Relaxed structures from a DFT study of these cases:
- Mo(CO)6 adsorbed on a full inhibitor layer of thiophene (bound by thiophene → C4H4S*; 2.7 per nm²) on bare W(110)
- the reaction [C4H4S]* + Mo(CO)6 → [C4H4S]Mo(CO)5* + CO at a full inhibitor layer of thiophene (bound by thiophene → C4H4S*; 2.7 per nm²) on bare W(110)
- the reaction Mo(CO)6 → Mo(CO)5* + CO* at a full inhibitor layer of thiophene (bound by thiophene → C4H4S*; 2.7 per nm²) on bare W(110)
- Mo(CO)6 adsorbed on a full inhibitor layer of thiophene (bound by thiophene → C4H4S*; 2.7 per nm²), less one molecule per cell, on bare W(110)
- the reaction Mo(CO)6 → Mo(CO)5* + CO* at a full inhibitor layer of thiophene (bound by thiophene → C4H4S*; 2.7 per nm²), less one molecule per cell, on bare W(110)

They can include metastable forms and reference structures, such as a clean host or a free molecule. Learned potentials proposed many of the starting structures, and made any amorphous part.

A slab (C18H12MoO6S3W84), relaxed in r2SCAN+rVV10 with the first 42 atoms held:
124
Lattice="12.9382 0 0 -5.9863 11.47 0 0 0 27.5" pbc="T T F"
W 3.862 0.273 6
W 11.586 0.819 6
W 6.373 1.365 6
W 1.159 1.912 6
W 8.883 2.458 6
W 3.669 3.004 6
W -1.545 3.55 6
W 6.179 4.096 6
W 0.965 4.643 6
W 8.69 5.189 6
W 3.476 5.735 6
W -1.738 6.281 6
W 5.986 6.827 6
W 0.772 7.374 6
W 8.497 7.92 6
W 3.283 8.466 6
W -1.931 9.012 6
W 5.793 9.558 6
W 0.579 10.104 6
W -4.635 10.651 6
W 3.09 11.197 6
W 0 0 8.235
W 7.724 0.546 8.235
W 2.51 1.092 8.235
W 10.235 1.639 8.235
W 5.021 2.185 8.235
W -0.193 2.731 8.235
W 7.531 3.277 8.235
W 2.317 3.823 8.235
W 10.042 4.37 8.235
W 4.828 4.916 8.235
W -0.386 5.462 8.235
W 7.338 6.008 8.235
W 2.124 6.554 8.235
W -3.09 7.101 8.235
W 4.635 7.647 8.235
W -0.579 8.193 8.235
W 7.145 8.739 8.235
W 1.931 9.285 8.235
W -3.283 9.832 8.235
W 4.441 10.378 8.235
W -0.772 10.924 8.235
W 1.158 1.916 10.431
W 3.852 0.255 10.474
W 11.57 0.804 10.488
W 6.358 1.366 10.475
W 8.884 2.467 10.479
W 3.672 3.005 10.472
W -1.537 3.579 10.477
W 6.18 4.091 10.466
W 0.965 4.636 10.474
W 8.688 5.206 10.461
W 3.482 5.733 10.471
W -1.742 6.282 10.48
W 6.003 6.82 10.453
W 0.778 7.357 10.482
W 8.506 7.949 10.468
W 3.301 8.488 10.478
W -1.924 9.014 10.481
W 5.789 9.551 10.477
W 0.58 10.108 10.45
W -4.633 10.659 10.476
W 3.079 11.199 10.477
W -0.188 2.685 12.646
W 7.511 3.246 12.635
W 4.81 4.893 12.634
W 7.318 5.981 12.6
W 2.139 6.573 12.643
W 7.105 8.693 12.627
W 0.065 0.02 12.654
W 7.766 0.58 12.656
W 2.528 1.159 12.651
W 10.27 1.637 12.654
W 5.027 2.227 12.653
W 2.301 3.874 12.654
W 9.984 4.342 12.718
W -3.112 7.07 12.651
W 4.634 7.567 12.69
W -0.585 8.238 12.659
W 1.905 9.279 12.679
W -0.748 10.969 12.691
W -0.334 5.524 12.779
W -3.365 9.793 12.796
W 4.556 10.402 12.791
C 0.511 4.088 14.207
C 5.364 8.975 14.245
C -4.174 11.241 14.227
S -2.03 5.833 14.543
S -1.652 9.476 14.543
S 2.838 10.754 14.517
C 4.097 0.806 14.625
C 11.18 3.033 14.622
C 3.077 7.949 14.649
H 1.54 4.129 14.669
H 6.391 8.985 14.704
H -5.2 11.225 14.697
C 2.643 0.79 14.826
C -0.302 3.073 14.825
C 10.237 4.157 14.818
C 2.142 9.088 14.786
C -0.959 11.142 14.796
C 4.527 7.978 14.864
H 4.556 1.737 15.005
H 10.739 2.101 15.019
H 2.618 7.034 15.062
H 2.224 1.524 15.511
H 0.123 2.363 15.531
H 9.506 4.099 15.62
H 4.946 7.247 15.551
H 1.39 9.049 15.57
H -0.193 11.194 15.564
O 7.621 6.398 15.675
O 7.219 1.817 16.386
O 3.407 4.543 16.36
C 7.114 5.69 16.417
C 4.44 4.516 16.848
C 6.858 2.787 16.867
Mo 6.242 4.495 17.835
C 5.66 6.183 18.849
C 8.008 4.493 18.884
C 5.383 3.322 19.288
O 5.335 7.121 19.412
O 8.989 4.491 19.467
O 4.907 2.676 20.099
